Relaxed structures: C2/m Ni3Sn4(001) on P4/mmm TiAlN2(001) [rock salt (100)]

1 cell of Ni3Sn4(001) on 3 of TiAlN2(001), with [010] along [110]; the film is strained by +2.3% and +2.2% in the plane and −1.7% along its normal. The learned potential PET-MAD placed the film on the substrate, for up to three pairs of terminations. DFT then relaxed up to 6 Å on each side of the interface, with the rest of the substrate held and the rest of the film rigid, and the same atoms of each slab alone.

The strained slab of C2/m Ni3Sn4(001) alone (9 Ni and 12 Sn atoms), relaxed in r2SCAN+rVV10:
21
Lattice="2.9234 2.9234 0 -5.8468 2.9234 0 0 0 25.92" pbc="T T F"
Ni -0.196 0.198 6.596
Sn 0.184 2.739 6.568
Sn -3.43 3.424 6.969
Ni -1.753 1.752 7.988
Sn -0.042 0.039 9.014
Sn -0.64 3.562 9.524
Ni -3.284 3.286 9.666
Ni -2.122 5.04 11.299
Sn 1.036 1.883 11.409
Sn -2.46 2.463 12.027
Ni -0.775 0.789 12.961
Sn -2.011 4.968 13.892
Sn 0.34 2.622 14.508
Ni -2.346 2.389 14.619
Ni -1.18 4.141 16.226
Sn -3.831 3.864 16.397
Sn -1.508 1.546 16.892
Ni -2.713 5.671 17.938
Sn -1.048 4.004 18.944
Ni -1.365 1.397 19.316
Sn 1.201 1.758 19.371

The interface (9 Al, 18 N, 9 Ni, 12 Sn and 9 Ti atoms), relaxed in r2SCAN+rVV10:
57
Lattice="2.9234 2.9234 0 -5.8468 2.9234 0 0 0 40.32" pbc="T T F"
N -2.929 2.923 7.405
N -0.005 2.923 7.405
N 2.918 2.923 7.405
Ti -1.467 1.46 7.454
Ti 1.457 1.46 7.454
Ti -1.467 4.384 7.454
Al 0 0 9.461
N -1.463 1.462 9.462
N 1.46 1.462 9.462
Al -2.923 2.924 9.461
Al 0 2.924 9.461
N -1.463 4.385 9.462
N 0 0 11.541
Ti -1.462 1.462 11.541
Ti 1.462 1.462 11.541
N -2.923 2.923 11.541
N 0 2.923 11.541
Ti -1.462 4.385 11.541
N -1.463 1.465 13.624
Al -0.002 2.928 13.645
N -4.382 4.384 13.636
N -1.467 4.393 13.641
Al -5.845 2.923 13.658
Al -2.925 2.928 13.655
N 0.001 0.003 15.732
Ti -1.47 1.475 15.749
Ti 1.445 1.482 15.743
N -2.931 2.936 15.745
N 0.002 2.926 15.691
Ti -1.44 4.368 15.771
Al -0.022 0.026 17.794
N -1.447 1.451 17.79
N -1.488 4.43 17.847
N 1.439 1.488 17.909
Al -2.881 2.894 17.871
Al 0.002 2.927 18.049
Ni -1.302 4.107 19.879
Sn -3.944 3.901 20.384
Sn -1.69 1.594 20.683
Ni -2.936 5.822 21.602
Sn -1.258 4.122 22.552
Ni -1.633 1.579 23.3
Sn 1.036 1.838 23.264
Ni -0.488 3.346 24.938
Sn -3.176 3.113 25.048
Sn -0.825 0.769 25.666
Ni -2.063 4.943 26.6
Sn -0.376 3.275 27.532
Sn -3.872 3.852 28.148
Ni -0.712 0.695 28.258
Ni 0.455 2.447 29.866
Sn -2.196 2.17 30.037
Sn -2.797 5.699 30.531
Ni -1.079 3.978 31.577
Sn 0.587 2.31 32.584
Sn -3.011 2.988 33.01
Ni -2.653 5.551 32.956
